Relaxed crystal structures

Cs2CaVF6 (Fm-3m), relaxed in r2SCAN+U:
{"group": "Fm-3m", "cell": {"a": 8.781}, "sites": [["Cs", "8c", 0.25, 0.25, 0.25], ["Ca", "4a", 0, 0, 0], ["V", "4b", 0.5, 0.5, 0.5], ["F", "24e", 0.2587, 0, 0]]}

Cs2CrVF6 (I4/mmm), relaxed in r2SCAN+U:
{"group": "I4/mmm", "cell": {"a": 5.892, "c": 9.388}, "sites": [["Cs", "4d", 0, 0.5, 0.25], ["Cr", "2a", 0, 0, 0], ["V", "2b", 0, 0, 0.5], ["F", "4e", 0, 0, 0.2793], ["F", "8h", 0.2408, 0.2408, 0]]}

Rb2CrVF6 (I4/mmm), relaxed in r2SCAN+U:
{"group": "I4/mmm", "cell": {"a": 5.806, "c": 8.898}, "sites": [["Rb", "4d", 0, 0.5, 0.25], ["Cr", "2a", 0, 0, 0], ["V", "2b", 0, 0, 0.5], ["F", "4e", 0, 0, 0.2675], ["F", "8h", 0.2435, 0.2435, 0]]}

Rb2CaVF6 (Fm-3m), relaxed in r2SCAN+U:
{"group": "Fm-3m", "cell": {"a": 8.62}, "sites": [["Rb", "8c", 0.25, 0.25, 0.25], ["Ca", "4a", 0, 0, 0], ["V", "4b", 0.5, 0.5, 0.5], ["F", "24e", 0.2582, 0, 0]]}

Cs2MnVF6 (P4/mmm), relaxed in r2SCAN+U:
{"group": "P4/mmm", "cell": {"a": 4.303, "c": 8.631}, "sites": [["Cs", "2h", 0.5, 0.5, 0.2521], ["Mn", "1a", 0, 0, 0], ["V", "1b", 0, 0, 0.5], ["F", "2f", 0, 0.5, 0], ["F", "2e", 0, 0.5, 0.5], ["F", "2g", 0, 0, 0.2533]]}

Cs2CdVF6 (Fm-3m), relaxed in r2SCAN+U:
{"group": "Fm-3m", "cell": {"a": 8.747}, "sites": [["Cs", "8c", 0.25, 0.25, 0.25], ["Cd", "4a", 0, 0, 0], ["V", "4b", 0.5, 0.5, 0.5], ["F", "24e", 0.2576, 0, 0]]}

Cs2MnVF6 (P4/mmm), relaxed in r2SCAN+U:
{"group": "P4/mmm", "cell": {"a": 6.092, "c": 4.303}, "sites": [["Cs", "2e", 0, 0.5, 0.5], ["Mn", "1a", 0, 0, 0], ["V", "1c", 0.5, 0.5, 0], ["F", "1b", 0, 0, 0.5], ["F", "1d", 0.5, 0.5, 0.5], ["F", "4j", 0.252, 0.252, 0]]}

Rb2KVF6 (P21/c), relaxed in r2SCAN+U:
{"group": "P2_1/n", "cell": {"a": 6.258, "b": 6.267, "c": 8.885, "beta": 89.85}, "sites": [["V", "2a", 0, 0, 0], ["K", "2d", 0, 0, 0.5], ["Rb", "4e", 0.5041, 0.9762, 0.2501], ["F", "4e", 0.047, 0.0085, 0.2168], ["F", "4e", 0.7541, 0.1874, 0.0238], ["F", "4e", 0.1846, 0.2474, 0.9745]]}
